Relaxed point defects in Ag2CdSnTe2Se2 (Fmm2)

Each is one defect in a periodic cell, named by the atoms that it adds and removes. Nearby atoms may have rearranged, and its site needn't be the most stable one. Unless it was free, the lattice is the bulk crystal's, which may come from another functional.

One Te vacancy (Ag12Cd6Se12Sn6Te11), relaxed in r2SCAN+rVV10:
47
Lattice="-4.3257 8.9173 6.2887 -4.3257 8.9173 -6.2887 0 -26.7518 0" pbc="T T T"
Cd -4.412 -8.955 -3.52
Cd -4.218 -0.052 -3.54
Sn -4.299 4.413 -3.396
Cd -4.368 8.905 -3.38
Sn -4.332 -13.346 -3.271
Sn -4.375 -4.5 -3.342
Te -3.921 2.19 -1.778
Te -4.32 -15.597 -1.676
Te -4.27 -11.113 -1.672
Te -4.703 -6.734 -1.737
Te -4.276 -2.266 -1.742
Te -4.424 6.599 -1.729
Ag -2.452 -6.779 -0.174
Ag -6.135 2.145 -0.18
Ag -2.252 -20.023 -0.092
Ag -2.065 -15.815 -0.072
Ag -6.541 -11.241 -0.117
Ag -6.602 10.941 -0.103
Ag -2.075 -2.412 -0.022
Ag -6.415 -2.142 -0.031
Ag -2.121 -11.168 0.083
Ag -6.449 6.542 0.196
Ag -6.242 -6.686 0.551
Ag -2.45 2.258 0.569
Se -2.068 -13.493 1.308
Se -6.591 13.271 1.273
Se -2.333 -17.906 1.418
Se -2.243 -8.905 1.412
Se -2.086 -4.604 1.392
Se -2.297 -0.136 1.422
Se -6.411 0.039 1.413
Se -6.601 4.272 1.439
Se -6.296 8.849 1.385
Se -2.087 -22.163 1.479
Se -6.4 -9.059 1.462
Se -6.586 -4.342 1.452
Cd -4.339 -12.934 2.486
Cd -4.304 -4.389 2.918
Sn -4.291 -8.89 2.981
Sn -4.367 0.029 2.996
Cd -4.387 4.695 2.968
Sn -4.33 -17.209 3.111
Te -4.35 7.004 4.528
Te -4.317 -11.145 4.602
Te -4.172 -6.672 4.618
Te -4.468 2.301 4.571
Te -4.271 -2.172 4.661
